Relaxed crystal structures

Ti5NiBi2 (I4/mcm), relaxed in LDA:
{"group": "I4/mcm", "cell": {"a": 10.533, "c": 4.911}, "sites": [["Ni", "4a", 0, 0, 0.25], ["Ti", "4b", 0, 0.5, 0.25], ["Ti", "16k", 0.0694, 0.2007, 0], ["Bi", "8h", 0.1655, 0.6655, 0]]}
